Relaxed structures from a DFT study of these cases, among others:
- the reaction Hf(OCH3)* + F* + CH3OH(g) → Hf(OCH3)2* + HF(g) at a top Hf atom (originally bonded to 6 F) on HfF4(100)
- the reaction Hf(OCH3)2* + 2 F* → Hf vacancy + HfF2(OCH3)2(g) at a top Hf atom (originally bonded to 6 F) on HfF4(100)
- the reaction Hf* + 4 F* → Hf vacancy + HfF4(g) at a top Hf atom (originally bonded to 6 F) on HfF4(100)
- the reaction Hf* + 4 F* + 2 CH3OH(g) → Hf vacancy + HfF2(OCH3)2(g) + 2 HF(g) at a top Hf atom (originally bonded to 6 F) on HfF4(100)
- the etch reaction HfF4(s) + 2 CH3OH(g) → HfF2(OCH3)2(g) + 2 HF(g) of bulk HfF4 (C2/c)
- the reaction Hf(OCH3)* + F* + Si(CH3)3(OCH3)(g) → Hf(OCH3)2* + SiF(CH3)3(g) at a top Hf atom (originally bonded to 6 F) on HfF4(100)
- the reaction Hf* + 4 F* + 2 Si(CH3)3(OCH3)(g) → Hf vacancy + HfF2(OCH3)2(g) + 2 SiF(CH3)3(g) at a top Hf atom (originally bonded to 6 F) on HfF4(100)
- a top Hf atom (originally bonded to 6 F) carrying 1 OCH3 (the surface has 1 F fewer) on HfF4(100)

They can include metastable forms and reference structures, such as a clean host or a free molecule. Learned potentials proposed many of the starting structures, and made any amorphous part.

A slab (2 C, 126 F, 6 H, 32 Hf and 2 O atoms), relaxed in r2SCAN+rVV10 with the first 54 atoms held:
168
Lattice="12.5099 0 0 -3.1301 12.1119 0 0 0 32.5" pbc="T T F"
F 6.862 3.337 6
F -0.847 4.198 6.009
F -0.958 9.393 6
F 3.844 10.254 6.009
F 12.185 1.041 6.611
F 3.534 3.062 6.595
F 4.365 7.097 6.611
F 8.224 9.118 6.595
F 9.27 5.714 6.898
F 1.45 11.769 6.898
F 7.005 0.626 7.086
F -0.815 6.682 7.086
F 9.272 3.13 7.294
F 1.452 9.186 7.294
Hf 7.364 2.529 7.61
Hf 10.753 4.718 7.566
Hf -0.456 8.585 7.61
Hf 2.933 10.774 7.566
F 1.586 2.205 8.095
F 6.276 8.261 8.095
F 4.196 5.037 8.199
F 8.885 11.093 8.199
F 5.468 2.561 8.308
F 10.158 8.617 8.308
F 11.482 2.902 8.389
F 3.661 8.958 8.389
Hf -0.117 1.059 8.47
Hf 3.429 3.119 8.461
Hf 4.573 7.115 8.47
Hf 8.118 9.175 8.461
F 7.421 4.031 8.985
F -0.319 5.206 9.028
F -0.399 10.087 8.985
F 4.371 11.262 9.028
F 1.973 4.347 9.243
F 6.662 10.404 9.243
F 10.512 0.708 9.254
F 3.602 1.217 9.28
F 8.157 1.512 9.276
F 6.129 6.044 9.302
F 2.691 6.764 9.254
F 8.292 7.274 9.28
F 0.337 7.568 9.277
F -1.691 12.1 9.302
F 9.638 5.04 9.384
F 1.818 11.096 9.384
F 0.243 1.979 10.409
F 4.248 3.604 10.396
Hf 7.881 5.522 10.368
Hf 1.084 5.927 10.354
F 4.932 8.034 10.41
F 8.938 9.661 10.396
Hf 0.06 11.578 10.368
Hf 5.774 11.983 10.354
F 7.15 0.319 11.4
F 6.285 4.601 11.413
F 2.778 5.401 11.415
F -0.666 6.357 11.411
F -1.534 10.652 11.409
F 7.469 11.459 11.42
F 4.666 0.391 11.501
F 2.287 0.918 11.522
F 9.431 1.511 11.523
F 8.658 3.912 11.462
F 0.613 4.203 11.455
F 9.348 6.449 11.509
F 6.977 6.98 11.516
F 1.622 7.573 11.51
F 0.844 9.979 11.474
F 5.297 10.263 11.457
Hf 0.915 2.272 12.337
Hf 4.383 4.426 12.311
F 4.689 6.447 12.348
Hf 5.606 8.327 12.333
Hf 9.08 10.484 12.31
F 0.003 0.391 12.352
F 2.783 3.08 12.359
F 7.472 9.144 12.358
F 5.167 2.568 12.74
F 11.424 2.577 12.708
F 3.606 8.634 12.711
F 9.851 8.629 12.737
Hf 5.966 0.707 13.105
F 7.553 2.072 13.117
Hf 9.431 2.874 13.128
F 10.335 4.754 13.064
Hf 10.65 6.77 13.112
F -0.27 8.124 13.07
Hf 1.61 8.919 13.127
F 2.512 10.81 13.095
F 0.895 3.614 13.939
F 5.696 4.758 13.92
F 5.606 9.656 13.947
F -2.104 10.822 13.92
F 4.513 11.832 13.88
F 4.007 0.515 13.974
F 9.765 0.992 14.022
F 1.609 1.224 14.039
F 8.091 4.199 14.014
F 3.171 4.895 13.97
F -0.231 5.782 13.952
F 8.725 6.582 14.02
F 1.901 7.032 14.007
F 6.306 7.267 14.022
F 0.27 10.213 14.05
F 7.883 10.955 13.983
F 6.07 1.383 15.044
F -1.724 7.537 15.029
F 2.376 9.238 15.044
F 10.178 3.219 15.051
Hf 1.429 5.27 15.082
Hf 7.141 5.685 15.094
Hf 6.13 11.331 15.059
Hf -0.652 11.749 15.092
F 8.311 0.793 16.115
F 2.303 3.673 16.081
F 7.008 9.764 16.104
F 4.523 10.527 16.121
F 6.741 3.885 16.163
F -0.174 4.433 16.173
F 8.872 5.223 16.232
F 5.388 6.001 16.163
F 0.488 6.835 16.161
F -1.073 10.004 16.229
F 1.12 11.272 16.187
F -2.437 12.079 16.155
F 10.578 0.056 16.441
F 2.829 1.162 16.428
F 2.795 6.083 16.379
F 7.462 7.245 16.411
Hf 6.878 1.994 16.976
Hf 10.448 4.126 16.982
Hf -0.951 8.078 16.968
F 3.806 8.364 17.034
Hf 2.669 10.146 16.963
F 4.872 2.403 17.065
F 9.546 8.469 17.073
F 11.495 2.301 17.153
F 8.792 2.895 17.267
F 10.871 6.14 17.331
F 0.987 8.956 17.252
F 6.22 0.049 17.384
Hf 12.019 0.46 17.819
Hf 4.2 6.529 17.848
Hf 2.936 2.699 17.882
Hf 7.567 8.713 17.895
F 4.113 4.494 18.139
F 8.765 10.592 18.126
F 1.256 1.304 18.346
F 1.621 3.886 18.606
O 6.018 7.231 18.59
F 6.261 9.919 18.601
F 6.846 2.212 18.839
F -0.938 8.231 18.842
F 2.779 10.007 18.836
F 10.533 4.071 18.855
O 3.002 6.845 19.239
F 3.65 1.932 19.447
F 11.142 0.75 19.452
F 8.46 8.173 19.472
H 1.222 6.202 20.022
C 6.002 7.067 20.042
H 1.479 7.971 20.019
C 1.952 7 20.167
H 5.232 6.344 20.325
H 6.97 6.696 20.365
H 5.782 8.025 20.513
H 2.354 6.943 21.18

A slab (2 C, 126 F, 6 H, 32 Hf and 2 O atoms), relaxed in r2SCAN+rVV10 with the first 54 atoms held:
168
Lattice="12.5099 0 0 -3.1301 12.1119 0 0 0 32.5" pbc="T T F"
F 6.862 3.337 6
F -0.847 4.198 6.009
F -0.958 9.393 6
F 3.844 10.254 6.009
F 12.185 1.041 6.611
F 3.534 3.062 6.595
F 4.365 7.097 6.611
F 8.224 9.118 6.595
F 9.27 5.714 6.898
F 1.45 11.769 6.898
F 7.005 0.626 7.086
F -0.815 6.682 7.086
F 9.272 3.13 7.294
F 1.452 9.186 7.294
Hf 7.364 2.529 7.61
Hf 10.753 4.718 7.566
Hf -0.456 8.585 7.61
Hf 2.933 10.774 7.566
F 1.586 2.205 8.095
F 6.276 8.261 8.095
F 4.196 5.037 8.199
F 8.885 11.093 8.199
F 5.468 2.561 8.308
F 10.158 8.617 8.308
F 11.482 2.902 8.389
F 3.661 8.958 8.389
Hf -0.117 1.059 8.47
Hf 3.429 3.119 8.461
Hf 4.573 7.115 8.47
Hf 8.118 9.175 8.461
F 7.421 4.031 8.985
F -0.319 5.206 9.028
F -0.399 10.087 8.985
F 4.371 11.262 9.028
F 1.973 4.347 9.243
F 6.662 10.404 9.243
F 10.512 0.708 9.254
F 3.602 1.217 9.28
F 8.157 1.512 9.276
F 6.129 6.044 9.302
F 2.691 6.764 9.254
F 8.292 7.274 9.28
F 0.337 7.568 9.277
F -1.691 12.1 9.302
F 9.638 5.04 9.384
F 1.818 11.096 9.384
F 0.243 1.979 10.409
F 4.248 3.604 10.396
Hf 7.881 5.522 10.368
Hf 1.084 5.927 10.354
F 4.932 8.034 10.41
F 8.938 9.661 10.396
Hf 0.06 11.578 10.368
Hf 5.774 11.983 10.354
F 7.162 0.31 11.427
F 8.658 3.9 11.44
F 6.284 4.604 11.413
F 2.778 5.406 11.425
F -0.652 6.355 11.439
F 0.846 9.96 11.44
F -1.532 10.655 11.413
F 7.469 11.462 11.424
F 4.663 0.387 11.511
F 2.285 0.922 11.513
F 9.438 1.514 11.51
F 0.612 4.202 11.451
F 9.347 6.44 11.523
F 6.973 6.981 11.508
F 1.628 7.573 11.498
F 5.3 10.26 11.455
Hf 0.916 2.275 12.337
F 2.783 3.083 12.348
Hf 4.384 4.426 12.312
Hf 5.607 8.328 12.336
F 7.474 9.141 12.349
Hf 9.077 10.481 12.307
F 0.005 0.389 12.363
F 4.691 6.448 12.369
F 5.174 2.57 12.729
F 11.427 2.567 12.716
F 3.608 8.628 12.718
F 9.863 8.624 12.723
F 10.349 4.748 13.041
Hf 5.959 0.711 13.125
F 7.559 2.059 13.123
Hf 9.428 2.876 13.107
Hf 10.649 6.768 13.139
F -0.257 8.103 13.102
Hf 1.608 8.919 13.103
F 2.52 10.807 13.065
F 0.895 3.633 13.937
F 8.074 4.221 13.948
F 5.689 4.758 13.919
F 5.597 9.676 13.941
F 0.239 10.261 13.938
F -2.135 10.81 13.923
F 4.039 0.533 14.002
F 9.748 0.965 14
F 1.658 1.235 14.014
F 3.186 4.845 14.004
F 8.756 6.583 14.044
F 1.908 6.991 13.984
F 6.36 7.283 14.009
F 7.875 10.918 13.995
F 4.458 11.842 13.98
F -0.276 5.787 14.053
F 10.139 3.208 15.024
F 2.294 9.233 15.013
F 6.073 1.471 15.064
Hf 1.456 5.27 15.102
Hf 7.14 5.67 15.091
F -1.734 7.607 15.059
Hf 6.141 11.337 15.072
Hf -0.664 11.725 15.069
F 0.7 0.071 16.074
F 2.214 3.595 16.135
F 6.735 3.879 16.129
F 5.413 6.113 16.105
F 6.924 9.705 16.136
F 1.114 11.214 16.122
F 8.366 0.802 16.169
F -0.137 4.438 16.237
F 8.875 5.152 16.187
F 0.555 6.868 16.19
F -1.07 9.984 16.174
F 4.546 10.511 16.183
F 2.836 5.961 16.424
F 7.618 7.193 16.445
F 7.526 12.064 16.416
F 2.92 1.08 16.464
Hf 6.914 2.007 16.977
Hf 10.463 4.09 16.969
Hf -0.895 8.078 16.979
F 3.558 8.307 16.979
Hf 2.663 10.125 16.954
F 11.369 2.247 17.067
F 4.877 2.556 17.147
F 10.839 6.161 17.231
F 9.59 8.635 17.196
F 6.173 0.091 17.29
F 8.763 2.923 17.337
F 0.946 9.005 17.348
Hf 2.973 2.6 17.825
Hf 7.656 8.682 17.82
Hf 12.098 0.425 17.877
Hf 4.288 6.5 17.942
F 5.741 8.191 18.135
F 1.063 2.006 18.151
F 3.279 4.472 18.387
F 8.023 10.581 18.358
F -2.069 11.545 18.579
O 5.771 5.534 18.693
F 10.628 4.117 18.838
F 2.867 10.111 18.826
F 6.824 2.111 18.851
F -0.932 8.076 18.858
F 11.183 0.944 19.437
F 3.477 1.8 19.449
O 3.295 7.027 19.434
F 8.116 7.853 19.444
H 7.369 4.917 19.836
C 6.298 5.109 19.935
H 1.696 8.107 20.135
H 5.811 4.184 20.253
C 2.49 7.455 20.504
H 6.153 5.876 20.7
H 2.048 6.587 20.997
H 3.097 8.009 21.221

A slab (2 C, 126 F, 6 H, 32 Hf and 2 O atoms), relaxed in r2SCAN+rVV10 with the first 54 atoms held:
168
Lattice="12.5099 0 0 -3.1301 12.1119 0 0 0 32.5" pbc="T T F"
F 6.862 3.337 6
F -0.847 4.198 6.009
F -0.958 9.393 6
F 3.844 10.254 6.009
F 12.185 1.041 6.611
F 3.534 3.062 6.595
F 4.365 7.097 6.611
F 8.224 9.118 6.595
F 9.27 5.714 6.898
F 1.45 11.769 6.898
F 7.005 0.626 7.086
F -0.815 6.682 7.086
F 9.272 3.13 7.294
F 1.452 9.186 7.294
Hf 7.364 2.529 7.61
Hf 10.753 4.718 7.566
Hf -0.456 8.585 7.61
Hf 2.933 10.774 7.566
F 1.586 2.205 8.095
F 6.276 8.261 8.095
F 4.196 5.037 8.199
F 8.885 11.093 8.199
F 5.468 2.561 8.308
F 10.158 8.617 8.308
F 11.482 2.902 8.389
F 3.661 8.958 8.389
Hf -0.117 1.059 8.47
Hf 3.429 3.119 8.461
Hf 4.573 7.115 8.47
Hf 8.118 9.175 8.461
F 7.421 4.031 8.985
F -0.319 5.206 9.028
F -0.399 10.087 8.985
F 4.371 11.262 9.028
F 1.973 4.347 9.243
F 6.662 10.404 9.243
F 10.512 0.708 9.254
F 3.602 1.217 9.28
F 8.157 1.512 9.276
F 6.129 6.044 9.302
F 2.691 6.764 9.254
F 8.292 7.274 9.28
F 0.337 7.568 9.277
F -1.691 12.1 9.302
F 9.638 5.04 9.384
F 1.818 11.096 9.384
F 0.243 1.979 10.409
F 4.248 3.604 10.396
Hf 7.881 5.522 10.368
Hf 1.084 5.927 10.354
F 4.932 8.034 10.41
F 8.938 9.661 10.396
Hf 0.06 11.578 10.368
Hf 5.774 11.983 10.354
F 7.151 0.315 11.401
F 6.284 4.601 11.413
F 2.78 5.4 11.415
F -0.665 6.361 11.414
F -1.533 10.655 11.411
F 7.47 11.458 11.416
F 4.663 0.394 11.499
F 2.288 0.923 11.519
F 9.433 1.512 11.521
F 8.657 3.916 11.468
F 0.613 4.203 11.456
F 9.351 6.449 11.506
F 6.978 6.979 11.518
F 1.619 7.566 11.516
F 0.839 9.968 11.46
F 5.299 10.261 11.455
F 0.004 0.392 12.347
Hf 0.915 2.272 12.336
Hf 4.386 4.427 12.313
F 4.693 6.445 12.347
Hf 5.606 8.325 12.335
Hf 9.08 10.484 12.31
F 2.784 3.083 12.367
F 7.474 9.141 12.363
F 5.169 2.571 12.735
F 11.424 2.577 12.709
F 3.605 8.629 12.708
F 9.856 8.628 12.736
Hf 5.963 0.709 13.104
F 7.553 2.068 13.104
Hf 9.429 2.873 13.131
F 10.332 4.754 13.071
Hf 10.647 6.767 13.116
F -0.268 8.119 13.094
Hf 1.608 8.924 13.12
F 2.514 10.81 13.062
F 0.9 3.611 13.942
F 5.697 4.76 13.927
F -0.222 5.778 13.942
F 5.597 9.662 13.937
F -2.113 10.821 13.922
F 4.491 11.83 13.904
F 4.02 0.523 13.984
F 9.752 0.987 14.02
F 1.612 1.221 14.035
F 8.089 4.182 14.038
F 3.178 4.909 13.975
F 8.713 6.573 14.007
F 1.917 7.037 14.026
F 6.298 7.27 14.035
F 0.265 10.238 14.017
F 7.879 10.966 13.971
F 6.076 1.418 15.04
F 10.197 3.208 15.049
F -1.74 7.515 15.04
F 2.36 9.268 15.024
Hf 1.433 5.267 15.077
Hf 7.139 5.689 15.11
Hf 6.13 11.325 15.058
Hf -0.655 11.748 15.092
F 8.316 0.785 16.114
F 2.343 3.667 16.06
F 0.492 6.842 16.141
F 7.036 9.743 16.054
F 4.542 10.505 16.138
F 6.742 3.897 16.192
F -0.158 4.429 16.167
F 8.892 5.212 16.224
F 5.391 6 16.195
F -1.068 9.982 16.204
F 1.107 11.267 16.19
F -2.44 12.066 16.155
F 10.58 0.031 16.446
F 2.827 1.167 16.422
F 7.514 7.235 16.42
F 2.752 6.03 16.474
Hf 6.886 1.989 16.964
Hf 10.462 4.117 16.979
Hf -0.936 8.068 16.97
F 3.718 8.336 16.981
Hf 2.669 10.144 16.955
F 11.514 2.289 17.145
F 4.884 2.397 17.101
F 9.566 8.476 17.105
F 8.801 2.888 17.252
F 10.889 6.131 17.334
F 0.985 8.955 17.258
F 6.22 0.049 17.355
Hf 12.02 0.453 17.828
Hf 2.91 2.711 17.879
Hf 4.159 6.527 17.882
Hf 7.595 8.756 17.878
F 8.801 10.573 18.145
F 1.263 1.226 18.371
O 4.073 4.502 18.356
F 5.938 7.422 18.357
F 1.48 3.801 18.538
F 6.303 9.999 18.538
F 6.886 2.169 18.842
F -0.918 8.217 18.847
F 2.792 10.027 18.828
F 10.534 4.049 18.851
O 3.118 7.02 19.345
F 11.111 0.735 19.444
F 3.598 1.926 19.458
F 8.312 8.032 19.464
C 4.775 4.491 19.624
H 5.465 3.651 19.661
H 5.374 5.414 19.735
H 1.414 7.959 19.99
H 4.063 4.45 20.447
C 2.272 7.424 20.397
H 1.926 6.544 20.941
H 2.82 8.088 21.067

A slab (2 C, 126 F, 6 H, 32 Hf and 2 O atoms), relaxed in r2SCAN+rVV10 with the first 54 atoms held:
168
Lattice="12.5099 0 0 -3.1301 12.1119 0 0 0 32.5" pbc="T T F"
F 6.862 3.337 6
F -0.847 4.198 6.009
F -0.958 9.393 6
F 3.844 10.254 6.009
F 12.185 1.041 6.611
F 3.534 3.062 6.595
F 4.365 7.097 6.611
F 8.224 9.118 6.595
F 9.27 5.714 6.898
F 1.45 11.769 6.898
F 7.005 0.626 7.086
F -0.815 6.682 7.086
F 9.272 3.13 7.294
F 1.452 9.186 7.294
Hf 7.364 2.529 7.61
Hf 10.753 4.718 7.566
Hf -0.456 8.585 7.61
Hf 2.933 10.774 7.566
F 1.586 2.205 8.095
F 6.276 8.261 8.095
F 4.196 5.037 8.199
F 8.885 11.093 8.199
F 5.468 2.561 8.308
F 10.158 8.617 8.308
F 11.482 2.902 8.389
F 3.661 8.958 8.389
Hf -0.117 1.059 8.47
Hf 3.429 3.119 8.461
Hf 4.573 7.115 8.47
Hf 8.118 9.175 8.461
F 7.421 4.031 8.985
F -0.319 5.206 9.028
F -0.399 10.087 8.985
F 4.371 11.262 9.028
F 1.973 4.347 9.243
F 6.662 10.404 9.243
F 10.512 0.708 9.254
F 3.602 1.217 9.28
F 8.157 1.512 9.276
F 6.129 6.044 9.302
F 2.691 6.764 9.254
F 8.292 7.274 9.28
F 0.337 7.568 9.277
F -1.691 12.1 9.302
F 9.638 5.04 9.384
F 1.818 11.096 9.384
F 0.243 1.979 10.409
F 4.248 3.604 10.396
Hf 7.881 5.522 10.368
Hf 1.084 5.927 10.354
F 4.932 8.034 10.41
F 8.938 9.661 10.396
Hf 0.06 11.578 10.368
Hf 5.774 11.983 10.354
F 7.149 0.319 11.399
F 6.284 4.601 11.412
F 2.778 5.401 11.415
F -0.666 6.358 11.41
F -1.534 10.652 11.409
F 7.469 11.459 11.419
F 4.666 0.39 11.501
F 2.287 0.918 11.522
F 9.431 1.511 11.523
F 8.658 3.912 11.463
F 0.612 4.203 11.454
F 9.349 6.449 11.508
F 6.977 6.981 11.515
F 1.621 7.573 11.51
F 0.845 9.979 11.474
F 5.297 10.263 11.457
Hf 0.915 2.272 12.337
Hf 4.383 4.426 12.311
F 4.689 6.446 12.347
Hf 5.606 8.327 12.333
Hf 9.08 10.484 12.31
F 0.003 0.391 12.351
F 2.783 3.08 12.358
F 7.472 9.144 12.358
F 5.167 2.568 12.74
F 11.424 2.577 12.708
F 3.606 8.634 12.711
F 9.852 8.629 12.736
Hf 5.966 0.707 13.105
F 7.553 2.072 13.115
Hf 9.431 2.874 13.128
F 10.336 4.754 13.063
Hf 10.65 6.769 13.111
F -0.27 8.124 13.072
Hf 1.611 8.919 13.128
F 2.513 10.81 13.096
F 0.896 3.614 13.939
F 5.697 4.757 13.918
F -0.231 5.782 13.95
F 5.606 9.655 13.947
F -2.105 10.821 13.92
F 4.515 11.833 13.878
F 4.008 0.516 13.975
F 9.765 0.992 14.023
F 1.608 1.223 14.039
F 8.092 4.196 14.016
F 3.172 4.895 13.971
F 8.724 6.579 14.016
F 1.903 7.03 14.006
F 6.306 7.266 14.019
F 0.27 10.216 14.047
F 7.882 10.955 13.984
F 6.073 1.383 15.045
F -1.726 7.535 15.028
F 2.374 9.236 15.046
F 10.178 3.22 15.052
Hf 1.429 5.271 15.082
Hf 7.14 5.685 15.093
Hf 6.129 11.332 15.06
Hf -0.652 11.748 15.091
F 8.311 0.793 16.117
F 2.301 3.674 16.083
F 7.004 9.767 16.108
F 4.518 10.528 16.118
F 6.741 3.886 16.163
F -0.175 4.434 16.171
F 8.871 5.223 16.234
F 5.386 6.003 16.157
F 0.486 6.837 16.158
F -1.071 10.001 16.224
F 1.12 11.272 16.189
F -2.437 12.075 16.157
F 10.579 0.058 16.441
F 2.828 1.163 16.425
F 2.793 6.085 16.382
F 7.464 7.25 16.402
Hf 6.877 1.995 16.976
Hf 10.447 4.126 16.983
Hf -0.951 8.077 16.967
F 3.809 8.365 17.038
Hf 2.668 10.146 16.966
F 4.87 2.402 17.06
F 9.545 8.471 17.072
F 11.494 2.301 17.155
F 8.791 2.895 17.268
F 10.87 6.141 17.331
F 0.986 8.954 17.254
F 6.22 0.05 17.387
Hf 12.02 0.46 17.82
Hf 4.202 6.528 17.848
Hf 2.936 2.698 17.882
Hf 7.569 8.709 17.896
F 4.111 4.494 18.137
F 8.76 10.591 18.128
F 1.258 1.303 18.343
F 1.622 3.883 18.611
O 6.028 7.214 18.581
F 6.259 9.907 18.608
F 6.839 2.225 18.839
F -0.942 8.236 18.841
F 2.776 10.006 18.838
F 10.535 4.073 18.856
O 3.018 6.845 19.25
F 3.647 1.924 19.445
F 11.158 0.753 19.46
F 8.462 8.161 19.47
H 1.343 7.825 19.913
C 6.038 6.988 20.024
C 1.994 7.001 20.207
H 1.419 6.077 20.269
H 5.255 6.271 20.292
H 7.002 6.577 20.31
H 5.853 7.929 20.541
H 2.439 7.226 21.178

A molecule (2 C, 2 F, 6 H, 1 Hf and 2 O atoms), relaxed in r2SCAN+rVV10:
13
pbc="F F F"
Hf 0.221 -1.294 -0.124
F 1.904 -2.096 -0.531
F -1.095 -2.662 0.076
O 0.37 -0.333 1.503
C 0.432 0.485 2.636
H 0.134 1.507 2.387
H -0.236 0.104 3.413
H 1.451 0.505 3.031
O -0.281 -0.153 -1.552
C -0.65 0.793 -2.514
H -0.005 0.707 -3.392
H -1.686 0.632 -2.824
H -0.558 1.805 -2.11
